Relaxed structures from a DFT study of an O vacancy near the interface of Al2O3 on GaN(0001)

They can include metastable forms and reference structures, such as a clean host or a free molecule. Learned potentials proposed many of the starting structures, and made any amorphous part.

A periodic cell (Al104Ga150H8N150O157, charge +2), relaxed in HSE06:
569
Lattice="11.037 11.47 0 -11.92 11.47 0 -0.3313 -0.3754 23.6772" pbc="T T T"
N -3.607 5.486 0.036
N 0.805 10.086 0.024
N 2.539 3.996 0.088
N -0.51 4.78 0.091
N -3.17 13.917 0.122
N 8.312 13.914 0.104
N 2.095 15.47 0.096
N -0.954 16.251 0.143
N -4.046 16.962 0.05
N 0.369 21.551 0.055
N 0.35 1.68 0.197
N 4.763 6.261 0.171
N 1.696 7.061 0.248
N -4.507 8.539 0.162
N 6.976 8.55 0.157
N -7.564 9.35 0.217
N 3.92 9.363 0.188
N -5.372 11.631 0.249
N 6.108 11.639 0.235
N -0.098 13.156 0.201
N 4.318 17.725 0.177
N -1.422 7.826 0.273
N -2.313 10.88 0.289
N 9.17 10.886 0.266
N 1.251 18.528 0.276
N -1.861 19.298 0.3
Ga 2.552 10.624 0.733
Ga -6.748 12.948 0.69
Ga 4.727 12.95 0.67
Ga -9.752 13.658 0.71
Ga 1.725 13.657 0.705
Ga -4.556 15.202 0.68
Ga 6.926 15.201 0.665
Ga -0.992 3.011 0.753
Ga 1.228 5.242 0.785
Ga -1.888 5.995 0.776
Ga -4.911 6.735 0.778
Ga 3.491 7.572 0.81
Ga 0.349 8.357 0.818
Ga -5.798 9.818 0.844
Ga 5.681 9.827 0.828
Ga -8.921 10.62 0.764
Ga -0.501 11.333 0.794
Ga 7.871 12.193 0.845
Ga -1.438 14.475 0.783
Ga -7.599 15.938 0.753
Ga 3.882 15.93 0.758
Ga 0.794 16.709 0.819
Ga -2.332 17.473 0.814
Ga -5.354 18.22 0.776
Ga 3.049 19.029 0.84
Ga -0.946 22.804 0.8
Ga -2.78 9.07 0.879
Ga 8.697 9.084 0.884
Ga -3.61 12.192 0.859
Ga -0.09 19.824 0.854
N 2.113 2.205 2.684
N -0.978 2.979 2.711
N 4.308 4.499 2.718
N 1.225 5.272 2.732
N -1.87 6.024 2.735
N -4.954 6.795 2.738
N 6.533 6.797 2.738
N 3.438 7.573 2.749
N -8.94 10.629 2.73
N 2.539 10.632 2.701
N -0.528 11.385 2.739
N 10.953 11.379 2.747
N -6.737 12.919 2.682
N 4.743 12.921 2.662
N 1.668 13.682 2.677
N -1.422 14.453 2.734
N -4.526 15.208 2.684
N 6.952 15.205 2.67
N 3.863 15.969 2.721
N 0.35 8.343 2.755
N -2.761 9.098 2.805
N 8.727 9.1 2.812
N -5.835 9.863 2.781
N 5.651 9.864 2.765
N -3.636 12.17 2.788
N 7.849 12.166 2.775
N 0.784 16.746 2.762
N -2.308 17.498 2.768
N 2.992 19.041 2.778
N -0.088 19.811 2.791
Ga 2.544 3.988 3.35
Ga -3.64 5.507 3.348
Ga 2.988 12.416 3.335
Ga -6.282 14.695 3.337
Ga 5.196 14.695 3.328
Ga 0.346 1.705 3.354
Ga -0.544 4.76 3.364
Ga 4.762 6.286 3.351
Ga 1.668 7.058 3.371
Ga -1.424 7.811 3.374
Ga -4.524 8.576 3.409
Ga 6.958 8.58 3.405
Ga -7.614 9.365 3.392
Ga 3.868 9.37 3.359
Ga 0.793 10.123 3.389
Ga -2.302 10.891 3.395
Ga 9.178 10.894 3.403
Ga -5.414 11.663 3.381
Ga 6.066 11.667 3.361
Ga -8.489 12.412 3.357
Ga -0.091 13.177 3.359
Ga -3.197 13.962 3.376
Ga 8.281 13.962 3.358
Ga 2.105 15.455 3.365
Ga -0.98 16.23 3.397
Ga -4.08 16.979 3.365
Ga 4.318 17.751 3.368
Ga 1.227 18.525 3.416
Ga -1.862 19.286 3.406
Ga 0.351 21.593 3.42
N 0.328 1.705 5.321
N 2.525 4.001 5.316
N -0.557 4.769 5.319
N -3.649 5.537 5.303
N 4.751 6.312 5.311
N 1.65 7.068 5.321
N -1.433 7.83 5.327
N 3.857 9.38 5.313
N 0.77 10.128 5.335
N -2.311 10.902 5.348
N -5.419 11.672 5.34
N 6.066 11.672 5.314
N -8.508 12.416 5.327
N 2.97 12.428 5.296
N -0.109 13.184 5.321
N -3.195 13.958 5.338
N 8.28 13.955 5.321
N -6.29 14.71 5.306
N 5.185 14.715 5.291
N 2.084 15.476 5.328
N -4.08 17.005 5.324
N 4.299 17.783 5.325
N -4.531 8.611 5.356
N 6.961 8.608 5.354
N -7.633 9.38 5.354
N 9.174 10.9 5.359
N -0.989 16.239 5.356
N 1.206 18.539 5.373
N -1.863 19.3 5.367
N 0.329 21.597 5.375
Ga 4.301 4.523 5.909
Ga 1.2 5.29 5.948
Ga -1.888 6.048 5.942
Ga -4.965 6.816 5.948
Ga 6.522 6.817 5.947
Ga 3.416 7.593 5.926
Ga 5.623 9.892 5.948
Ga 4.73 12.939 5.936
Ga 6.946 15.229 5.937
Ga 3.859 15.99 5.926
Ga -0.106 -0.067 6.006
Ga 2.084 2.216 5.956
Ga -0.992 2.987 5.954
Ga -8.061 7.588 5.973
Ga 0.326 8.345 5.964
Ga -2.749 9.113 5.967
Ga 8.735 9.114 5.985
Ga -5.862 9.889 5.973
Ga -8.955 10.646 6.008
Ga 2.53 10.652 5.956
Ga -0.545 11.406 5.981
Ga -3.645 12.171 5.969
Ga 7.831 12.17 5.961
Ga -6.749 12.939 5.962
Ga 1.649 13.691 5.967
Ga -1.425 14.452 5.98
Ga -4.526 15.227 5.952
Ga 0.771 16.752 5.997
Ga -2.319 17.514 5.974
Ga -0.108 19.819 6.022
N 2.061 2.219 7.925
N -0.996 2.99 7.918
N -4.098 3.773 7.889
N 4.286 4.547 7.863
N 1.174 5.306 7.915
N -1.906 6.06 7.892
N 6.527 6.846 7.903
N -4.969 6.85 7.896
N -8.079 7.614 7.934
N 3.401 7.612 7.878
N 0.315 8.35 7.92
N -2.745 9.127 7.922
N 8.752 9.126 7.947
N -5.884 9.917 7.934
N 5.615 9.914 7.901
N 2.51 10.662 7.906
N -0.546 11.406 7.94
N -3.658 12.174 7.935
N 7.826 12.163 7.926
N -6.777 12.959 7.931
N 4.708 12.952 7.885
N 1.63 13.704 7.931
N -1.43 14.454 7.949
N -4.532 15.239 7.912
N 3.846 16.017 7.873
N -2.33 17.522 7.934
N -0.105 -0.067 7.985
N -8.99 10.659 7.99
N 0.753 16.77 7.978
N -0.112 19.835 8.005
Ga -2.779 2.489 8.514
Ga 2.514 4.02 8.46
Ga -0.612 4.792 8.539
Ga -3.664 5.562 8.535
Ga -6.734 6.332 8.496
Ga 4.741 6.347 8.45
Ga 1.647 7.097 8.534
Ga -4.526 8.648 8.515
Ga 6.96 8.658 8.508
Ga 3.842 9.402 8.513
Ga -3.207 13.957 8.548
Ga 5.162 14.734 8.494
Ga -6.311 14.754 8.498
Ga 2.108 15.48 8.538
Ga 0.3 1.717 8.593
Ga -1.444 7.822 8.563
Ga -7.645 9.396 8.578
Ga 0.766 10.119 8.586
Ga -2.309 10.91 8.574
Ga 9.162 10.914 8.602
Ga -5.436 11.704 8.563
Ga 6.033 11.707 8.552
Ga -8.535 12.44 8.589
Ga 2.957 12.432 8.564
Ga -0.116 13.168 8.612
Ga -1.032 16.245 8.583
Ga -4.094 17.023 8.552
Ga 1.216 18.558 8.604
Ga -1.878 19.286 8.602
Ga -10.736 10.134 8.69
N -2.787 2.497 10.448
N 2.506 4.023 10.399
N -6.729 6.367 10.423
N 4.748 6.378 10.386
N 6.981 8.718 10.45
N 5.148 14.759 10.423
N -0.652 4.802 10.511
N -3.699 5.574 10.495
N 1.667 7.085 10.519
N -1.446 7.797 10.519
N -4.523 8.714 10.451
N -7.673 9.434 10.545
N 3.835 9.423 10.453
N -2.297 10.93 10.53
N -5.485 11.772 10.538
N 5.989 11.763 10.509
N 2.924 12.431 10.521
N -3.22 13.977 10.501
N -6.337 14.812 10.46
N 2.132 15.485 10.499
N -4.129 17.028 10.529
N 0.273 1.714 10.601
N 0.775 10.066 10.551
N 9.184 10.933 10.585
N -8.575 12.462 10.593
N -0.129 13.142 10.606
N -1.065 16.243 10.567
N 1.228 18.547 10.606
N -1.874 19.25 10.566
N -10.758 10.116 10.794
Ga 4.245 4.64 10.949
Ga -4.13 3.767 11.017
Ga 1.166 5.285 10.952
Ga 6.488 6.916 10.999
Ga 3.448 7.649 11.049
Ga 0.762 16.714 11.018
Ga 2.015 2.299 11.114
Ga -1.077 3.014 11.11
Ga -4.989 6.905 11.063
Ga -8.007 7.62 11.129
Ga -2.732 9.147 11.093
Ga 8.763 9.14 11.118
Ga -5.868 9.955 11.081
Ga 5.601 9.962 11.059
Ga -6.815 13.07 11.105
Ga -1.462 14.427 11.143
Ga -4.56 15.232 11.081
Ga 3.906 16.065 11.071
Ga 0.303 8.292 11.206
Ga 2.513 10.649 11.178
Ga -3.662 12.183 11.168
Ga 7.77 12.205 11.154
Ga 4.643 13.044 11.178
Ga 1.65 13.716 11.17
Ga -1.985 6.066 11.257
Ga -8.963 10.68 11.276
Ga -0.532 11.313 11.28
Ga -2.403 17.504 11.271
Ga -0.143 19.721 11.303
Ga -0.158 -0.025 11.365
H -3.668 12.181 12.712
H 7.796 12.16 12.689
O 3.95 4.793 12.827
O 1.025 5.14 12.777
O -4.871 7.41 12.825
O 6.548 7.35 12.78
O 6.834 14.868 12.833
O 0.652 16.484 12.848
O -7.587 7.544 12.928
O 3.842 7.622 12.852
O -2.413 9.004 12.922
O -6.1 9.999 12.923
O 5.347 9.991 12.885
O -7.176 13.689 12.933
O 4.312 16.292 12.908
O 1.85 2.675 12.993
O -1.135 3.029 13.03
O 4.223 13.527 12.951
O 1.395 13.905 13.012
O -4.588 14.843 12.964
O -2.795 20.383 12.962
O -2.473 6.146 13.11
O 0.194 7.955 13.117
O -0.257 10.767 13.075
O 2.563 10.831 13.063
O -1.504 14.446 13.091
O -2.901 17.583 13.157
O -0.233 19.311 13.235
O -8.894 10.923 13.255
O -0.012 0.033 13.512
Al -8.535 14.715 13.575
Al -3.831 19.089 13.603
Al -3.302 7.681 13.661
Al 5.164 14.831 13.74
Al 0.405 3.722 13.752
Al -6.117 8.33 13.845
Al 5.301 8.376 13.785
Al 0.115 15.012 13.798
Al -2.821 2.902 13.867
Al 3.838 6.224 13.893
Al 0.743 6.475 13.892
Al -3.115 14.298 13.933
Al 3.585 17.55 13.938
Al -0.897 9.26 14.033
Al -7.252 10.771 14.004
Al 4.14 10.835 13.952
Al -6.046 14.588 13.981
Al 0.397 17.801 13.973
Al 1.152 11.177 14.274
Al -1.422 20.394 14.293
Al -10.33 11.157 14.371
Al 2.525 13.85 14.412
O -0.384 5.365 14.713
O 8.214 12.748 14.675
O 2.306 6.296 14.773
O 6.989 8.523 14.82
O -3.251 12.704 14.758
O -0.734 16.672 14.849
O 1.988 17.669 14.778
Al -2.175 5.73 14.931
O -4.479 8.571 14.88
Al 9.746 11.858 14.914
O 5.059 11.957 14.935
Al -2.587 17.16 14.94
O 5.072 6.82 14.961
O 4.26 9.379 14.988
O 3.737 15.087 15.003
O -7.525 15.185 14.984
O -6.363 6.838 15.064
O -1.883 7.612 15.113
O -7.147 9.385 15.05
O -6.592 12.056 15.055
O 0.001 12.279 15.139
O -2.451 3.978 15.158
O 0.736 9.676 15.207
O -1.991 10.223 15.237
O 9.43 10.156 15.205
O 2.615 12.205 15.183
O 6.288 14.398 15.153
O -2.91 15.434 15.218
O -2.231 19.012 15.181
O 0.153 21.102 15.203
O 0.999 14.6 15.335
O 0.985 3.413 15.407
Al -1.721 11.94 15.369
O -5.117 14.285 15.403
Al 6.578 12.579 15.514
O -9.865 12.258 15.624
O -3.954 5.854 15.667
Al -4.859 12.486 15.668
O -4.409 17.325 15.65
Al 7.948 9.557 15.931
Al -3.421 9.518 15.967
Al 6.471 7.238 16.09
Al -4.937 7.254 16.154
O -0.698 1.271 16.344
Al -3.96 4.122 16.3
Al -0.07 4.755 16.422
O 7.127 10.973 16.411
Al -4.37 15.64 16.395
O -4.244 10.963 16.539
Al 4.077 12.292 16.475
Al 1.968 17.938 16.534
Al 1.007 1.937 16.571
Al 2.334 6.438 16.556
Al 0.253 13.436 16.606
Al -7.391 9.104 16.735
Al 4.036 9.106 16.678
Al -7.32 12.325 16.724
Al 3.929 15.414 16.736
Al -0.609 16.495 16.652
O -8.925 8.221 16.803
O 2.513 8.179 16.841
O -1.539 12.88 16.826
Al -7.508 15.453 16.756
Al 0.987 9.19 16.873
O 0.299 17.918 16.927
Al 0.526 20.601 16.901
O -1.722 5.684 16.951
O 0.729 6.17 17.003
O -2.211 17.235 16.987
Al -1.8 7.474 17.08
O -3.471 8.17 17.114
O 5.749 12.869 17.144
Al -2.307 19.017 17.119
O -3.962 19.673 17.074
O 5.299 7.969 17.31
O -5.697 12.783 17.299
O -8.08 13.843 17.281
O 3.41 13.811 17.273
O 3.304 5.22 17.382
O -6.137 7.991 17.372
O -0.664 8.838 17.395
O 3.997 10.729 17.435
O -5.929 15.941 17.427
O 5.529 15.912 17.371
O 2.821 16.677 17.415
O -1.148 20.334 17.446
O -7.484 10.721 17.495
O -0.435 14.981 17.51
O -0.073 3.373 17.556
Al -1.611 2.273 17.724
O -2.869 3.57 17.692
O -3.352 15.226 17.843
Al 6.765 11.764 17.955
Al -2.265 13.882 18.037
Al -4.665 11.699 18.126
O 1.102 12.845 18.107
O 8.313 12.42 18.34
O -10.325 12.943 18.303
O -9.908 9.847 18.478
O 1.584 9.873 18.458
Al -2.343 5.083 18.626
O -3.343 12.592 18.731
Al -2.825 16.771 18.753
O -1.687 7.216 18.974
Al -8.643 13.783 19.015
Al 2.883 13.767 18.959
O -2.197 18.638 19.012
Al -6.384 7.627 19.091
Al 5.085 7.655 19.051
Al -1.175 9.23 19.092
Al -1.603 20.757 19.141
O 5.968 10.806 19.209
Al 1.108 11.441 19.211
Al 5.488 16.053 19.195
O 2.144 3.714 19.337
O -2.775 10.067 19.316
O -5.522 10.697 19.275
Al 4.133 10.655 19.341
O -0.607 10.968 19.293
Al -10.347 11.432 19.262
O 1.719 15.124 19.343
Al -6.01 16.09 19.267
O -1.029 22.457 19.308
O -0.912 2.09 19.433
Al 0.323 3.364 19.39
Al 2.944 5.321 19.391
O 4.666 5.995 19.436
O -7.714 8.779 19.404
O 3.774 8.815 19.375
O 8.722 10.051 19.4
Al -7.336 10.609 19.426
Al -0.09 14.908 19.406
Al 2.523 16.757 19.387
O 4.241 17.432 19.42
O -0.755 4.87 19.518
O 1.72 6.651 19.456
O -1.296 13.62 19.526
O -1.166 16.396 19.457
O 1.271 18.089 19.466
O -3.874 5.088 19.648
Al 1.966 8.451 19.637
Al 9.435 11.92 19.628
O -8.44 12.041 19.624
O 2.985 12.061 19.595
Al -2.009 11.926 19.698
O -7.11 14.724 19.686
O 4.378 14.715 19.67
O -4.354 16.649 19.736
Al 1.522 19.893 19.662
Al -0.157 6.614 19.775
Al -0.599 18.101 19.827
O 6.502 8.089 19.926
Al -4.307 9.587 19.881
Al 7.128 9.675 19.872
O -4.957 8.018 19.963
O 0.158 8.493 20.079
O -0.299 19.934 20.083
O 1.159 11.187 21.125
O -10.299 11.164 21.151
O 0.555 3.529 21.316
O 3.058 5.116 21.318
O 4.014 10.614 21.309
O 8.838 12.073 21.346
O 6.306 13.552 21.326
O 0.124 15.083 21.326
O 2.635 16.576 21.308
O -7.471 10.578 21.355
O -2.593 12.067 21.412
O -5.172 13.554 21.352
O -0.65 6.304 21.539
O -9.419 8.633 21.48
O 2.077 8.661 21.456
O -8.51 13.733 21.548
O -6.098 16.231 21.524
O 5.398 16.231 21.511
O -2.495 3.824 21.585
Al -3.84 5.094 21.626
O -4.194 9.698 21.64
O 7.248 9.739 21.639
O 2.981 13.74 21.558
Al -6.67 14.395 21.569
Al 4.812 14.396 21.551
O -2.932 15.308 21.599
O -1.126 17.766 21.562
O -3.429 6.879 21.715
O 4.845 7.633 21.743
O -1.431 9.244 21.73
Al 0.496 9.578 21.742
Al -8.72 11.903 21.698
Al 2.746 11.913 21.668
Al -4.295 16.586 21.678
O -3.884 18.382 21.734
O -1.86 20.718 21.747
O -6.639 7.617 21.751
Al 0.06 21.045 21.792
Al 2.246 3.622 21.877
Al -0.843 4.497 21.856
Al -4.825 8.021 21.912
Al 6.643 8.055 21.895
Al -3.559 13.584 21.912
Al 7.914 13.587 21.895
Al 1.819 15.095 21.887
Al -1.288 15.97 21.939
Al 4.49 5.887 21.986
Al -7.801 8.969 22.049
Al 3.69 9.005 22.013
Al 4.063 17.338 21.993
Al -1.818 7.499 22.118
Al 8.777 10.462 22.12
Al -2.692 10.447 22.152
Al -2.273 18.982 22.15
H 0.009 1.292 22.855
H 1.357 6.713 22.907
H -5.672 11.224 22.908
H 5.812 11.23 22.893
H -0.451 12.765 22.859
H 0.917 18.179 22.935
N 2.662 11.976 23.649
N 4.829 14.331 23.648
N -8.811 11.971 23.667
N -6.652 14.328 23.659
